Relaxed point defects in CaPbO3 (R-3)

Each is one defect in a periodic cell, named by the atoms that it adds and removes. Nearby atoms may have rearranged, and its site needn't be the most stable one. Unless it was free, the lattice is the bulk crystal's, which may come from another functional.

One O vacancy (Ca12O35Pb12, charge +2), loosely relaxed in r2SCAN:
59
Lattice="-2.8552 8.2424 -5.1193 -5.7105 6.5939 5.1193 5.7105 6.5939 5.1193" pbc="T T T"
O -2.05 6.481 -3.716
O -1.645 9.674 -3.608
Pb -3.021 8.183 -2.932
O -3.738 9.556 -1.37
O -0.762 11.658 -1.391
O -0.936 4.657 -1.286
O -3.421 6.787 -1.276
Ca -2.892 11.522 -0.46
Ca 0.074 6.455 -0.349
Ca -0.061 13.144 0.375
Ca -5.672 13.181 0.42
Ca 0.02 3.227 0.463
Ca -2.972 8.237 0.57
O 0.915 5.171 1.339
O -1.676 6.493 1.321
O -5.039 8.099 1.347
O 0.698 8.112 1.265
O -1.881 10.132 1.259
O -4.531 11.375 1.326
O -2.161 13.032 1.296
O 0.817 15.051 1.326
O -2.098 3.124 1.372
O 1.205 11.493 1.378
O -4.792 15.101 1.394
O -1.716 16.389 1.363
Pb 2.846 5.025 2.242
Pb 0.015 9.91 2.25
Pb -2.848 4.942 2.272
Pb -5.728 9.88 2.319
Pb -2.826 14.808 2.28
Pb -5.564 16.647 2.724
Pb -0.024 6.618 2.838
Pb -2.856 11.521 2.807
Pb 2.872 11.518 2.883
Pb -0.037 16.51 2.861
O -0.933 11.307 3.728
O -1.186 5.08 3.774
O -3.798 6.334 3.778
O 1.898 6.346 3.755
O -0.749 8.408 3.755
O -4.028 9.99 3.779
O 1.669 9.999 3.776
O -3.602 13.328 3.762
O -1.176 14.958 3.79
O -3.799 16.253 3.798
O -0.724 18.285 3.808
Ca -2.845 8.227 4.644
Ca 2.836 8.239 4.699
Ca 0.015 13.187 4.675
Ca -2.831 18.163 4.742
Ca 0.011 9.918 5.507
Ca -2.846 14.858 5.545
O -2.143 9.827 6.363
O 0.96 11.813 6.435
O -1.666 13.098 6.435
O -1.921 16.756 6.486
Pb -0.006 13.168 7.96
O -1.203 11.621 8.874
O -0.717 14.936 8.961

One O vacancy (Ca12O35Pb12, charge +1, atomic moments summing to 0.8 μB), loosely relaxed in r2SCAN:
59
Lattice="-2.8552 8.2424 -5.1193 -5.7105 6.5939 5.1193 5.7105 6.5939 5.1193" pbc="T T T"
O -1.719 9.683 -3.757
O -2.049 6.468 -3.727
Pb -2.994 8.21 -2.958
O -3.734 9.578 -1.374
O -0.797 11.751 -1.359
O -0.929 4.683 -1.305
O -3.423 6.805 -1.295
Ca -2.886 11.54 -0.453
Ca 0.061 6.505 -0.365
Ca 0.016 3.259 0.436
Ca -5.672 13.184 0.407
Ca -0.065 13.172 0.377
Ca -2.968 8.257 0.551
O 0.925 5.2 1.313
O -1.676 6.51 1.312
O -5.04 8.095 1.331
O 0.711 8.134 1.271
O -1.887 10.142 1.276
O -4.537 11.378 1.323
O -2.154 13.038 1.316
O -4.756 15.063 1.34
O 0.831 15.067 1.317
O -1.688 16.393 1.346
O -2.091 3.139 1.366
O 1.19 11.498 1.381
Pb -2.845 4.951 2.264
Pb 2.847 4.953 2.262
Pb -5.725 9.882 2.309
Pb 0.009 9.914 2.269
Pb -2.842 14.832 2.274
Pb -0.006 6.621 2.827
Pb -2.862 11.532 2.815
Pb 2.873 11.533 2.867
Pb -5.696 16.478 2.912
Pb -0.031 16.5 2.854
O 1.917 6.384 3.731
O -1.178 5.077 3.752
O -3.793 6.343 3.761
O -0.746 8.403 3.76
O -4.017 9.977 3.767
O 1.661 10.035 3.796
O -0.951 11.288 3.76
O -3.606 13.32 3.772
O -1.139 14.917 3.767
O -3.683 16.248 3.79
O -0.722 18.281 3.797
Ca -2.842 8.218 4.723
Ca 2.83 8.26 4.698
Ca 0.028 13.162 4.676
Ca -2.838 18.156 4.727
Ca -2.823 14.834 5.532
Ca -0.036 9.894 5.556
O 0.957 11.796 6.437
O -1.662 13.039 6.432
O -2.156 9.709 6.5
O -1.925 16.746 6.487
Pb -0.011 13.172 7.958
O -1.184 11.647 8.906
O -0.743 14.958 8.921

One Pb vacancy (Ca12O36Pb11, charge -4), relaxed in r2SCAN:
59
Lattice="-2.8552 8.2424 -5.1193 -5.7105 6.5939 5.1193 5.7105 6.5939 5.1193" pbc="T T T"
Pb -0.137 9.795 -2.307
O -0.927 4.66 -1.352
O -0.729 11.69 -1.319
O -0.974 8.356 -1.102
O -3.937 9.83 -1.087
Ca 0.005 6.537 -0.409
Ca -2.844 11.586 -0.384
Ca -2.864 8.242 0.093
Ca 0.002 3.209 0.428
Ca -5.801 13.22 0.42
Ca 0.088 13.247 0.454
O -7.768 12.792 1.218
O 0.707 15.171 1.242
O 1.352 1.729 1.26
O -2.127 3.235 1.264
O 0.939 5.153 1.347
O 1.137 11.384 1.266
O -4.729 15.052 1.292
O -1.68 6.505 1.355
O -4.962 8.1 1.364
O 0.792 8.054 1.384
O -1.938 10.127 1.354
O -4.555 11.517 1.392
O -2.075 13.076 1.36
O -1.761 16.481 1.363
Pb -5.733 9.91 2.249
Pb 0.012 9.88 2.243
Pb 2.867 4.885 2.301
Pb -2.872 4.956 2.263
Pb -2.843 14.891 2.278
Pb -0.001 6.582 2.833
Pb -2.858 11.546 2.826
Pb 2.854 11.684 2.779
Pb 0.135 16.431 2.787
O 1.68 10.031 3.708
O -0.733 18.266 3.708
O -1.175 5.067 3.779
O 1.912 6.335 3.774
O -3.766 6.382 3.765
O -0.713 8.391 3.776
O -4.028 10.002 3.76
O -0.945 11.305 3.77
O -3.591 13.305 3.791
O -1.201 14.961 3.784
O -3.853 16.199 3.765
O 2.024 13.11 4.016
Ca -2.828 8.284 4.734
Ca 2.815 8.267 4.697
Ca -0.029 13.207 4.732
Ca -2.828 18.067 4.663
Ca 0.037 9.94 5.492
Ca -2.877 14.804 5.502
O -1.968 9.787 6.492
O 0.875 11.791 6.522
O -1.711 13.074 6.487
O -1.946 16.592 6.471
Pb -0.005 13.206 7.998
O -1.158 11.652 8.914
O -0.762 14.978 8.898

One Pb vacancy (Ca12O36Pb11, charge -3, atomic moments summing to 0.8 μB), loosely relaxed in r2SCAN:
59
Lattice="-2.8552 8.2424 -5.1193 -5.7105 6.5939 5.1193 5.7105 6.5939 5.1193" pbc="T T T"
Pb -0.108 9.801 -2.295
O -0.934 4.664 -1.352
O -0.726 11.684 -1.328
O -0.978 8.356 -1.13
O -3.927 9.824 -1.109
Ca 0.012 6.543 -0.411
Ca -2.843 11.584 -0.389
Ca -2.862 8.243 0.098
Ca -0.012 3.233 0.423
Ca -5.774 13.228 0.414
Ca 0.066 13.208 0.44
O -7.774 12.81 1.236
O 1.338 1.709 1.258
O -2.136 3.216 1.28
O 0.937 5.155 1.347
O -1.68 6.505 1.349
O 1.149 11.384 1.28
O -4.723 15.068 1.296
O 0.71 15.164 1.256
O -4.967 8.106 1.357
O 0.794 8.059 1.381
O -1.939 10.126 1.351
O -4.553 11.52 1.393
O -2.072 13.067 1.36
O -1.705 16.433 1.354
Pb 0.002 9.873 2.244
Pb 2.861 4.897 2.299
Pb -2.874 4.966 2.257
Pb -5.718 9.914 2.253
Pb -2.838 14.867 2.284
Pb -0.003 6.58 2.83
Pb -2.853 11.54 2.832
Pb 2.837 11.658 2.815
Pb 0.112 16.469 2.833
O 1.67 10.014 3.72
O -0.752 18.291 3.722
O -1.182 5.066 3.776
O 1.909 6.331 3.782
O -3.777 6.38 3.768
O -0.71 8.383 3.782
O -4.032 10.006 3.768
O -0.943 11.287 3.779
O -3.576 13.31 3.797
O -1.189 14.965 3.782
O -3.825 16.21 3.755
O 2.023 13.122 3.998
Ca -2.825 8.275 4.701
Ca 2.821 8.273 4.667
Ca -0.034 13.197 4.73
Ca -2.848 18.082 4.653
Ca 0.032 9.913 5.506
Ca -2.867 14.824 5.51
O -2.011 9.768 6.485
O 0.872 11.779 6.518
O -1.713 13.08 6.489
O -1.938 16.656 6.463
Pb -0.005 13.208 7.985
O -1.166 11.661 8.917
O -0.761 14.981 8.896

One interstitial O atom (Ca12O37Pb12, charge -2), loosely relaxed in r2SCAN:
61
Lattice="-2.8552 8.2424 -5.1193 -5.7105 6.5939 5.1193 5.7105 6.5939 5.1193" pbc="T T T"
O -2.167 6.444 -3.84
O -1.76 9.771 -3.758
Pb -2.918 8.206 -2.847
Pb -0.056 9.839 -2.242
O -0.974 4.67 -1.373
O -0.804 11.654 -1.386
O -1.238 8.273 -1.342
O -3.816 9.587 -1.325
O -6.161 11.754 -1.16
Ca -2.913 11.526 -0.43
Ca 0.005 6.566 -0.328
Ca -0.01 13.184 0.307
Ca -0.044 3.298 0.417
Ca -2.839 8.187 0.438
Ca -5.713 13.211 0.503
O -1.957 10.158 1.246
O -2.152 3.115 1.337
O -4.956 8.079 1.325
O 1.162 11.416 1.259
O -2.112 13.018 1.324
O 0.846 15.089 1.34
O 0.89 5.153 1.358
O -1.645 6.469 1.379
O 0.78 8.054 1.416
O -4.549 11.408 1.351
O -4.858 15.107 1.37
Pb -2.823 14.952 2.128
Pb -0.038 9.897 2.187
Pb -2.79 4.959 2.32
Pb -5.702 9.859 2.275
O -2.055 17.031 2.332
Pb 2.838 11.499 2.733
Pb -2.855 11.571 2.82
Pb -0.034 16.508 2.909
Pb 0.112 6.704 3.12
O 2.218 6.315 3.543
O -1.015 8.513 3.553
O 1.676 9.966 3.701
O -0.925 11.289 3.721
O -3.639 13.325 3.725
O 2.109 13.271 3.74
O -1.163 14.85 3.726
O -1.122 5.126 3.838
O -3.823 6.327 3.794
O -4.056 10.022 3.789
O -3.981 16.074 3.929
Ca -2.746 17.986 4.44
Ca -2.933 8.232 4.698
Ca 2.858 8.213 4.658
Ca 0.026 13.12 4.662
O 0.716 7.415 5.264
Ca 0.035 9.719 5.489
Ca -2.858 14.757 5.481
O -1.618 13.001 6.34
O -2.128 9.668 6.415
O 1.011 11.76 6.425
O -1.891 16.69 6.387
Pb -2.849 11.463 7.26
Pb -0.004 13.111 7.901
O -1.12 11.524 8.799
O -0.729 14.919 8.868

One interstitial O atom (Ca12O37Pb12, charge -1, atomic moments summing to 0.9 μB), relaxed in r2SCAN:
61
Lattice="-2.8552 8.2424 -5.1193 -5.7105 6.5939 5.1193 5.7105 6.5939 5.1193" pbc="T T T"
O -2.152 6.438 -3.849
O -1.723 9.768 -3.792
Pb -2.896 8.213 -2.871
O -0.971 4.657 -1.392
O -1.229 8.293 -1.379
O -0.798 11.672 -1.378
O -3.805 9.601 -1.346
O -6.207 11.73 -1.175
Ca -0.01 6.566 -0.448
Ca -2.907 11.524 -0.423
Ca -0.025 3.287 0.39
Ca -2.857 8.185 0.392
Ca -0.048 13.211 0.369
Ca -5.705 13.215 0.471
O -2.158 3.113 1.313
O 0.924 5.169 1.292
O -1.678 6.421 1.307
O -4.97 8.074 1.299
O 0.726 8.068 1.31
O -1.949 10.114 1.281
O -4.549 11.417 1.347
O 1.152 11.422 1.263
O -2.144 13.005 1.344
O 0.893 15.102 1.329
O -4.81 15.11 1.358
Pb 2.856 4.898 2.21
Pb -5.709 9.862 2.241
Pb -0.021 9.884 2.203
Pb -2.841 4.914 2.305
Pb -2.871 14.871 2.277
O -2.061 17.059 2.313
Pb 2.835 11.511 2.737
Pb 0.017 6.605 2.828
Pb -2.856 11.529 2.821
Pb -5.762 16.46 2.849
Pb -0.021 16.495 2.874
O 1.999 6.335 3.639
O -0.849 8.398 3.643
O 1.681 9.96 3.692
O -0.935 11.244 3.744
O 2.094 13.28 3.727
O -1.163 14.866 3.736
O -1.133 5.101 3.785
O -3.799 6.334 3.769
O -4.047 9.991 3.762
O -3.611 13.29 3.768
O -3.977 16.077 3.927
Ca -2.793 18.026 4.498
Ca 2.908 8.23 4.616
Ca -2.882 8.234 4.687
Ca 0.004 13.116 4.668
Ca 0.042 9.761 5.5
Ca -2.869 14.769 5.519
O 0.999 7.532 5.687
O -2.128 9.706 6.43
O 0.971 11.763 6.427
O -1.655 13.027 6.405
O -1.913 16.695 6.387
Pb 0.008 13.135 7.911
O -1.173 11.602 8.853
O -0.703 14.935 8.858

One interstitial Ca atom (Ca13O36Pb12, charge +2), loosely relaxed in r2SCAN:
61
Lattice="-2.8552 8.2424 -5.1193 -5.7105 6.5939 5.1193 5.7105 6.5939 5.1193" pbc="T T T"
O -2.131 6.455 -3.782
O -1.666 9.76 -3.832
Pb -2.879 8.241 -2.88
O -0.94 4.658 -1.368
O -1.2 8.364 -1.408
O -3.778 9.636 -1.365
O -0.773 11.716 -1.362
Ca 0 6.588 -0.673
Ca -2.877 11.491 -0.444
Ca -0.007 3.298 0.382
Ca -2.85 8.237 0.375
Ca 0.046 13.134 0.449
Ca -5.776 13.186 0.428
O -1.725 6.355 1.115
O 0.631 8.182 1.141
O 1.058 5.182 1.155
O -2.137 3.147 1.326
O -1.911 10.171 1.317
O 0.883 15.088 1.344
O -4.936 8.095 1.355
O 1.187 11.42 1.364
O -4.519 11.49 1.352
O -2.126 13.184 1.406
O -4.646 15.036 1.409
O -1.771 16.291 1.408
Pb -5.694 9.89 2.244
Pb -2.875 4.927 2.269
Pb 2.895 4.925 2.29
Pb -0.008 9.909 2.283
Pb -0.008 6.571 2.365
Pb -2.845 14.858 2.745
Pb -2.844 11.521 2.828
Pb -5.748 16.504 2.821
Pb 0.023 16.501 2.841
Pb 2.842 11.538 2.866
O -1.081 5.139 3.706
O 1.795 6.394 3.699
O -0.726 8.245 3.705
O -4.038 10.008 3.745
O -3.736 6.34 3.767
O 1.667 9.938 3.759
O -0.941 11.258 3.793
O 2.084 13.333 3.755
O -0.713 18.282 3.785
O -3.485 13.247 3.968
O -1.128 15.074 3.997
O -3.911 16.247 3.956
Ca 2.925 8.244 4.683
Ca -2.898 8.294 4.662
Ca -0.002 13.193 4.735
Ca -2.844 18.131 4.727
Ca 0.003 6.594 5.115
Ca 0.024 9.939 5.553
Ca -2.853 14.84 5.784
O -2.08 9.713 6.472
O 0.925 11.792 6.476
O -1.652 13.065 6.518
O -1.912 16.77 6.478
Pb 0.027 13.188 7.991
O -1.187 11.669 8.943
O -0.721 14.973 8.892

One interstitial Pb atom (Ca12O36Pb13, charge +4), loosely relaxed in r2SCAN:
61
Lattice="-2.8552 8.2424 -5.1193 -5.7105 6.5939 5.1193 5.7105 6.5939 5.1193" pbc="T T T"
O -2.137 6.46 -3.794
O -1.645 9.746 -3.824
Pb -2.866 8.23 -2.882
Pb -0.07 9.94 -2.268
O -0.949 4.632 -1.359
O -1.17 8.352 -1.423
O -3.724 9.634 -1.355
O -0.774 11.766 -1.365
Ca 0.008 6.562 -0.737
Ca -2.848 11.47 -0.414
Ca -0.006 3.291 0.398
Ca -2.847 8.223 0.378
Ca -5.795 13.137 0.422
Ca 0.096 13.167 0.449
O 1.096 5.18 1.147
O -1.745 6.307 1.092
O 0.598 8.206 1.127
O -2.15 3.157 1.344
O -1.907 10.17 1.339
O 1.209 11.441 1.341
O -4.559 14.971 1.347
O -1.853 16.251 1.349
O -4.939 8.091 1.358
O -4.491 11.496 1.383
O -2.114 13.286 1.351
O 0.878 15.13 1.362
Pb -2.941 4.923 2.234
Pb -5.702 9.878 2.248
Pb 0.014 9.959 2.243
Pb -0.021 6.56 2.269
Pb -2.833 14.868 2.842
Pb -2.866 11.469 2.868
Pb 2.851 11.55 2.861
Pb 0.089 16.507 2.877
O 1.64 9.933 3.728
O -0.998 5.178 3.761
O -3.73 6.299 3.751
O 1.709 6.459 3.76
O -0.737 8.146 3.759
O -4.06 9.986 3.768
O -0.945 11.26 3.772
O 2.088 13.338 3.752
O -0.699 18.273 3.768
O -3.452 13.222 3.983
O -1.108 15.121 4.017
O -3.947 16.25 3.963
Ca -2.947 8.262 4.662
Ca 2.943 8.294 4.69
Ca -0.004 13.206 4.734
Ca -2.844 18.139 4.711
Pb 0.002 6.594 5.114
Ca -0.004 9.959 5.526
Ca -2.862 14.867 5.847
O -2.078 9.663 6.477
O 0.872 11.794 6.467
O -1.682 13.077 6.534
O -1.902 16.797 6.467
Pb -2.781 11.49 7.379
Pb 0.015 13.199 7.993
O -1.207 11.683 8.935
O -0.716 14.969 8.903

One interstitial Pb atom (Ca12O36Pb13, charge +2), loosely relaxed in r2SCAN:
61
Lattice="-2.8552 8.2424 -5.1193 -5.7105 6.5939 5.1193 5.7105 6.5939 5.1193" pbc="T T T"
O -2.057 6.598 -3.59
O -1.802 9.796 -3.592
Pb -2.856 8.299 -2.282
O -0.933 4.675 -1.308
O -0.723 11.74 -1.319
O -1.134 8.535 -1.059
O -3.94 9.694 -1.106
Ca -0.018 6.635 -0.39
Ca -2.847 11.562 -0.386
Ca 0.023 3.394 0.429
Ca -0.104 13.197 0.436
Ca -5.646 13.166 0.451
Ca -2.848 8.27 0.737
O -5.089 8.215 1.097
O 0.921 5.238 1.35
O -1.693 16.399 1.313
O -2.073 3.109 1.365
O -1.625 6.485 1.39
O 0.767 8.13 1.372
O -1.916 10.223 1.372
O -4.527 11.455 1.37
O 1.189 11.542 1.375
O -2.151 13.086 1.354
O -4.855 15.12 1.361
O 0.966 14.972 1.594
Pb 2.822 4.951 2.245
Pb 0.012 9.928 2.248
Pb -2.797 4.94 2.264
Pb -5.734 9.943 2.254
Pb -2.903 14.87 2.255
Pb 0.03 6.626 2.878
Pb 2.868 11.544 2.871
Pb -2.882 11.568 2.885
Pb -5.698 16.545 2.877
Pb -0.069 16.539 2.872
O -3.869 6.468 3.598
O -4.052 9.943 3.747
O -1.179 5.098 3.82
O 1.987 6.375 3.768
O -0.726 8.411 3.779
O 1.653 10.039 3.761
O -0.946 11.285 3.754
O -3.648 13.361 3.76
O -1.26 15.016 3.758
O -3.801 16.257 3.778
O -0.783 18.367 3.77
O 2.244 13.267 4.04
Ca -0.005 13.239 4.378
Ca -2.778 8.277 4.692
Ca 2.768 8.335 4.68
Ca -2.883 18.089 4.695
Pb 5.677 6.617 5.122
Ca -0.038 9.935 5.517
Ca -2.862 14.852 5.521
O 1.081 11.788 6.241
O -1.731 12.958 6.183
O -2.168 9.752 6.435
O -1.937 16.806 6.44
Pb -0.008 13.183 7.407
O -1.07 11.668 8.694
O -0.807 14.887 8.711

One interstitial Pb atom (Ca12O36Pb13, charge +3, atomic moments summing to 0.9 μB), loosely relaxed in r2SCAN:
61
Lattice="-2.8552 8.2424 -5.1193 -5.7105 6.5939 5.1193 5.7105 6.5939 5.1193" pbc="T T T"
O -2.099 6.657 -3.677
O -1.826 9.739 -3.677
Pb -2.851 8.305 -2.273
O -0.946 4.687 -1.323
O -0.721 11.722 -1.333
O -1.126 8.545 -1.075
O -3.953 9.692 -1.13
Ca -0.015 6.638 -0.378
Ca -2.853 11.565 -0.388
Ca 0.007 3.398 0.429
Ca -0.104 13.183 0.434
Ca -5.636 13.173 0.457
Ca -2.86 8.285 0.739
O -5.106 8.224 1.118
O -2.151 13.082 1.346
O -1.676 16.384 1.304
O -2.082 3.111 1.363
O 0.896 5.237 1.359
O -1.659 6.501 1.41
O 0.768 8.126 1.371
O -1.916 10.226 1.367
O -4.52 11.457 1.366
O 1.196 11.535 1.377
O -4.849 15.135 1.361
O 1.061 15 1.459
Pb 0.006 9.92 2.249
Pb -2.892 14.861 2.248
Pb -2.794 4.935 2.275
Pb 2.795 4.955 2.254
Pb -5.721 9.96 2.264
Pb 0.019 6.631 2.884
Pb 2.85 11.529 2.866
Pb -2.878 11.571 2.882
Pb -5.667 16.538 2.875
Pb -0.074 16.549 2.855
O -3.94 6.477 3.684
O -1.217 14.991 3.723
O -1.197 5.11 3.827
O 1.978 6.356 3.769
O -0.725 8.41 3.784
O -4.066 9.952 3.751
O 1.646 10.034 3.765
O -0.953 11.272 3.76
O -3.642 13.363 3.76
O -3.769 16.254 3.772
O -0.784 18.373 3.767
O 2.243 13.264 4.015
Ca -0.003 13.211 4.388
Ca -2.774 8.298 4.696
Ca 2.762 8.32 4.671
Ca -2.873 18.085 4.701
Pb 5.693 6.618 5.123
Ca -0.027 9.926 5.518
Ca -2.858 14.847 5.508
O -1.741 12.944 6.205
O 1.084 11.793 6.262
O -2.16 9.768 6.459
O -1.926 16.797 6.456
Pb -0.016 13.181 7.405
O -1.049 11.739 8.802
O -0.773 14.826 8.806

O in place of one Ca atom (Ca11O37Pb12, charge +2, atomic moments summing to 1.7 μB), loosely relaxed in r2SCAN:
60
Lattice="-2.8552 8.2424 -5.1193 -5.7105 6.5939 5.1193 5.7105 6.5939 5.1193" pbc="T T T"
O -2.154 6.45 -3.825
O -1.641 9.742 -3.848
Pb -2.84 8.257 -2.768
O -1.069 8.344 -1.489
O -3.814 9.701 -1.443
O -0.778 11.678 -1.359
O -0.914 4.739 -1.298
Ca -2.914 11.47 -0.454
Ca -0.08 6.697 -0.37
Ca 0.023 3.29 0.469
Ca -5.742 13.213 0.472
Ca 0.027 13.182 0.462
O -2.477 8.228 0.799
O -4.683 15.118 1.224
O -2.134 3.266 1.299
O -2.051 9.432 1.293
O 1.14 11.334 1.283
O -2.134 12.932 1.35
O 0.977 15.127 1.28
O -1.644 16.378 1.329
O 0.839 5.264 1.403
O -1.903 7.116 1.372
O 0.811 8.057 1.412
O -4.495 11.426 1.352
Pb -2.976 4.873 2.342
Pb 2.83 4.931 2.295
Pb 0.138 9.832 2.342
Pb -5.722 9.968 2.325
Pb -2.846 14.846 2.25
Pb 2.889 11.568 2.822
Pb 0.005 16.436 2.812
Pb -5.688 16.508 2.756
Pb -2.957 11.642 2.937
Pb 0.123 6.619 2.977
O -0.988 11.213 3.618
O -1.222 5.122 3.653
O 2.087 13.29 3.684
O -1.184 14.87 3.719
O -3.777 16.248 3.717
O -3.81 6.32 3.752
O 2.009 6.339 3.839
O -0.658 8.384 3.831
O -4.03 10.018 3.772
O 1.697 10.065 3.835
O -3.681 13.394 3.804
O -0.719 18.223 3.822
Ca -2.847 8.235 4.633
Ca 0.085 13.158 4.647
Ca 2.893 8.292 4.715
Ca -2.857 18.105 4.703
Ca -2.816 14.841 5.5
Ca -0.012 9.882 5.579
O -2.159 9.802 6.388
O -1.671 13.058 6.445
O 0.524 14.691 6.417
O 0.892 11.804 6.477
O -1.914 16.733 6.492
Pb -0.06 13.147 8.023
O -1.195 11.595 8.888
O -0.702 14.991 8.882

O in place of one Ca atom (Ca11O37Pb12, charge -2), loosely relaxed in r2SCAN:
60
Lattice="-2.8552 8.2424 -5.1193 -5.7105 6.5939 5.1193 5.7105 6.5939 5.1193" pbc="T T T"
O -2.134 6.473 -3.743
Pb -2.826 8.378 -2.895
O -3.756 9.847 -1.564
O -1.137 8.37 -1.517
O -0.88 4.711 -1.376
O -0.701 11.678 -1.291
Ca -0.197 6.699 -0.349
Ca -2.815 11.433 -0.314
Ca -0.059 3.366 0.441
Ca -5.692 13.194 0.476
Ca 0.084 13.181 0.574
O 0.963 15.217 1.197
O 1.221 1.632 1.25
O -2.226 3.238 1.271
O 1.245 11.3 1.282
O -4.735 15.131 1.306
O 0.958 5.193 1.382
O -1.624 6.406 1.442
O 0.745 8.078 1.381
O -4.493 11.478 1.399
O -2.067 13.095 1.412
O -1.698 16.398 1.355
O -4.995 8.08 1.458
O -1.885 10.263 1.45
Pb -2.881 4.988 2.336
Pb 2.85 4.963 2.345
Pb -5.598 9.891 2.298
Pb -0.032 9.858 2.301
Pb -2.852 14.858 2.308
Pb 2.915 11.409 2.756
Pb -5.686 16.527 2.8
Pb 0.004 16.511 2.795
Pb -0.017 6.549 2.903
Pb -2.808 11.595 2.934
O 1.409 13.617 3.109
O 1.677 9.932 3.727
O -0.708 8.373 3.843
O 4.95 8.447 3.84
O -3.665 13.366 3.816
O -1.19 15.003 3.809
O -3.787 16.263 3.78
O -0.726 18.282 3.81
O -1.167 5.008 3.877
O -3.81 6.342 3.888
O 1.891 6.307 3.863
O -4.002 10.06 3.858
O -0.885 11.343 3.879
O 2.238 12.912 4.144
Ca 2.826 8.232 4.684
Ca -2.838 8.275 4.664
Ca -2.825 18.148 4.675
Ca 0.06 13.278 4.866
Ca 0.036 9.93 5.54
Ca -2.889 14.845 5.545
O -1.815 16.719 6.401
O -2.062 9.798 6.485
O 0.855 11.764 6.616
O -1.732 13.13 6.553
Pb -0.017 13.237 8.055
O -1.187 11.686 8.981

O in place of one Ca atom (Ca11O37Pb12, charge -4), loosely relaxed in r2SCAN:
60
Lattice="-2.8552 8.2424 -5.1193 -5.7105 6.5939 5.1193 5.7105 6.5939 5.1193" pbc="T T T"
O -2.111 6.462 -3.774
Pb -2.897 8.301 -2.636
O -3.369 10.482 -2.543
O -0.739 11.632 -1.363
O -0.894 4.664 -1.316
O -1.127 8.429 -1.349
O -4.014 13.191 -1.243
O -4.348 8.98 -0.812
Ca -2.968 11.032 -0.412
Ca -0.188 6.638 -0.319
Ca -0.039 13.061 0.442
Ca -5.682 13.199 0.486
Ca -0.037 3.17 0.612
O -7.162 16.124 1.143
O 1.211 11.316 1.272
O -4.636 15.081 1.283
O 0.953 5.164 1.365
O 0.766 8.037 1.401
O -4.52 11.424 1.421
O -2.099 13.042 1.397
O 0.888 14.953 1.366
O -1.666 16.403 1.398
O -1.62 6.429 1.478
O -1.881 10.191 1.464
O -4.947 8.055 1.661
Pb 2.858 4.913 2.293
Pb -2.87 4.958 2.32
Pb 0 9.838 2.3
Pb -2.805 14.842 2.32
Pb -5.628 9.873 2.4
Pb -5.697 16.465 2.728
Pb 2.907 11.469 2.782
Pb 0.126 16.495 2.847
Pb -0.004 6.491 2.925
Pb -2.79 11.58 2.92
O 1.706 9.915 3.711
O 1.924 6.28 3.842
O -0.826 11.377 3.832
O 2.238 13.142 3.764
O -3.707 13.317 3.817
O -1.272 14.951 3.822
O -3.823 16.251 3.779
O -0.708 18.257 3.816
O -3.773 6.277 3.863
O -0.644 8.346 3.861
O -3.973 10.046 3.899
O 4.931 8.363 3.951
Ca -2.795 8.225 4.604
Ca -2.801 18.09 4.716
Ca 2.811 8.185 4.757
Ca 0.316 13.536 4.83
Ca 0.103 9.972 5.53
Ca -2.881 14.787 5.534
O 3.291 9.874 6.244
O -2.028 9.778 6.425
O -1.847 16.665 6.471
O 0.887 11.832 6.554
O -1.72 13.115 6.578
Pb -0.023 13.177 8.108
O -1.178 11.58 8.946

O in place of one Ca atom (Ca11O37Pb12, charge +3, atomic moments summing to 0.8 μB), loosely relaxed in r2SCAN:
60
Lattice="-2.8552 8.2424 -5.1193 -5.7105 6.5939 5.1193 5.7105 6.5939 5.1193" pbc="T T T"
O -1.655 9.739 -3.859
O -2.152 6.453 -3.817
Pb -2.852 8.245 -2.796
O -1.082 8.364 -1.503
O -3.805 9.674 -1.453
O -0.788 11.671 -1.38
O -0.92 4.741 -1.291
Ca -2.919 11.461 -0.46
Ca -0.08 6.7 -0.375
Ca 0.014 13.165 0.442
Ca 0.022 3.319 0.466
Ca -5.736 13.21 0.466
O -2.519 8.25 0.832
O -4.702 15.127 1.24
O -2.132 3.235 1.317
O -5.124 8.107 1.266
O -2.069 9.455 1.311
O -4.496 11.423 1.347
O 1.152 11.354 1.316
O -2.14 12.928 1.346
O 0.969 15.111 1.285
O -1.641 16.352 1.33
O 0.853 5.284 1.391
O -1.941 7.147 1.398
O 0.791 8.069 1.404
Pb -2.85 14.826 2.25
Pb -2.972 4.87 2.336
Pb 2.835 4.954 2.286
Pb -5.713 9.972 2.329
Pb 0.125 9.835 2.35
Pb -5.685 16.53 2.738
Pb 2.894 11.554 2.824
Pb -0.007 16.441 2.827
Pb -2.959 11.636 2.934
Pb 0.126 6.623 2.978
O -1.218 5.121 3.644
O -0.99 11.215 3.631
O 2.124 13.3 3.705
O -1.188 14.874 3.729
O -3.798 16.242 3.721
O -3.812 6.311 3.762
O 2.016 6.344 3.832
O -0.649 8.382 3.845
O -4.033 10.023 3.777
O 1.7 10.07 3.84
O -3.681 13.396 3.799
O -0.719 18.224 3.826
Ca -2.843 8.232 4.602
Ca 0.081 13.147 4.644
Ca 2.905 8.294 4.7
Ca -2.854 18.1 4.706
Ca -2.818 14.829 5.515
Ca -0.002 9.873 5.587
O -2.177 9.799 6.379
O -1.635 13.068 6.448
O 0.901 11.799 6.477
O -1.902 16.724 6.494
Pb -0.048 13.132 8.025
O -1.199 11.579 8.884
O -0.682 14.987 8.868
